Relaxed surfaces of Cu2SiCa (P63/mmc)

Miller indices refer to the conventional cell with roughly a = 4.1 Å, c = 9.9 Å. A slab's termination, or an adsorbate's site, needn't be the most stable one. Unless it was free, the lattice is the bulk crystal's, which may come from another functional.

A (0001) slab (4 Ca, 8 Cu and 4 Si atoms), relaxed in r2SCAN with the first 8 atoms held:
16
Lattice="4.0672 0 0 -2.0336 3.5223 0 0 0 32.7925" pbc="T T F"
Cu 2.034 1.174 12.463
Si 0 0 12.899
Cu 0 2.348 13.334
Ca 2.034 1.174 15.376
Cu 0 2.348 17.417
Si 0 0 17.852
Cu 2.034 1.174 18.288
Ca 0 2.348 20.329
Cu 0 2.348 7.527
Si 0 0 8.113
Cu 2.034 1.174 8.162
Ca 0 2.348 10.371
Cu 2.034 1.174 22.316
Si 0 0 22.765
Cu 0 2.348 23.273
Ca 2.034 1.174 25.179

A (0001) slab (8 Ca, 16 Cu and 8 Si atoms), relaxed in r2SCAN:
32
Lattice="4.0672 0 0 0 7.0447 0 0 0 34.8337" pbc="T T F"
Ca 2.034 5.815 7.754
Cu 0 4.727 9.533
Cu 2.034 1.155 9.634
Si 0 7.038 9.926
Cu 0 2.369 10.077
Si 2.034 3.542 10.084
Cu 2.034 5.87 10.563
Ca 2.034 1.214 12.451
Ca 0 4.658 12.452
Cu 0 2.348 14.539
Cu 2.034 5.874 14.476
Si 0 0 14.934
Si 2.034 3.524 14.956
Cu 2.034 1.172 15.367
Cu 0 4.703 15.36
Ca 0 2.349 17.442
Ca 2.034 5.871 17.392
Cu 2.034 1.18 19.474
Cu 0 4.694 19.467
Si 0 0.002 19.878
Si 2.034 3.523 19.9
Cu 2.034 5.87 20.295
Cu 0 2.352 20.357
Ca 2.034 1.135 22.381
Ca 0 4.736 22.383
Cu 0 2.348 24.271
Si 0 0.02 24.75
Cu 2.034 5.892 24.757
Si 2.034 3.516 24.907
Cu 0 4.677 25.199
Cu 2.034 1.204 25.301
Ca 0 2.292 27.08

A (10-13) slab (20 Ca, 40 Cu and 20 Si atoms), relaxed in r2SCAN:
80
Lattice="8.1345 0 0 2.0336 14.4847 0 0 0 27.0655" pbc="T T F"
Si 8.132 3.695 7.922
Cu 4.066 10.422 8.425
Cu 8.133 10.431 8.432
Ca 1.945 5.909 8.533
Ca 6.183 5.907 8.533
Cu 1.993 2.822 8.656
Cu 6.137 2.819 8.658
Cu 8.133 1.413 8.797
Si 2.035 9.428 8.806
Si 6.097 9.421 8.801
Cu 4.066 1.522 8.883
Ca 2.033 12.672 8.882
Ca 6.1 12.656 8.91
Cu 4.066 8.121 9.157
Cu 8.133 8.156 9.197
Si 6.077 0.747 9.827
Si 2.056 0.76 9.836
Cu 2.038 7.945 10.634
Cu 6.094 7.943 10.633
Ca 4.065 3.356 10.933
Cu 4.067 0.189 10.994
Cu 8.135 0.217 10.951
Ca 8.135 3.349 10.961
Si 4.066 6.665 10.995
Si 8.134 6.804 11.144
Cu 4.066 13.248 11.158
Cu 8.135 13.248 11.16
Ca 4.07 10.163 11.322
Ca 8.132 10.169 11.344
Cu 2.032 5.671 11.654
Cu 6.101 5.67 11.655
Si 2.034 12.809 12.378
Si 6.1 12.763 12.362
Cu 4.067 5.353 13.031
Cu 8.135 5.359 13.041
Ca 2.046 0.775 13.297
Ca 6.089 0.777 13.296
Cu 4.062 12.154 13.43
Cu 8.139 12.158 13.426
Si 2.034 4.206 13.533
Si 6.101 4.206 13.533
Cu 2.039 10.743 13.636
Cu 6.096 10.739 13.64
Ca 2.021 7.637 13.768
Ca 6.113 7.635 13.77
Cu 4.067 3.053 14.024
Cu 8.135 3.059 14.035
Si 4.067 10.088 14.688
Si 8.135 10.134 14.703
Cu 2.035 2.741 15.411
Cu 6.101 2.743 15.41
Ca 2.031 12.734 15.743
Ca 6.103 12.729 15.722
Si 4.068 1.608 15.921
Cu 2.035 9.649 15.907
Cu 6.1 9.649 15.906
Si 8.135 1.747 16.071
Ca 4.066 5.064 16.105
Ca 8.137 5.056 16.133
Cu 4.067 8.195 16.115
Cu 8.135 8.223 16.072
Cu 2.029 0.468 16.431
Cu 6.107 0.47 16.432
Si 2.011 7.652 17.23
Si 6.124 7.666 17.239
Cu 4.069 0.257 17.868
Cu 8.135 0.292 17.909
Cu 8.136 6.89 18.182
Ca 4.068 10.225 18.184
Ca 8.136 10.241 18.156
Cu 4.069 6.999 18.269
Si 4.066 13.469 18.259
Si 8.138 13.476 18.265
Cu 2.075 5.59 18.409
Cu 6.064 5.594 18.407
Ca 2.122 2.503 18.532
Ca 6.019 2.506 18.533
Cu 2.035 12.476 18.641
Cu 6.102 12.466 18.634
Si 4.07 4.717 19.144
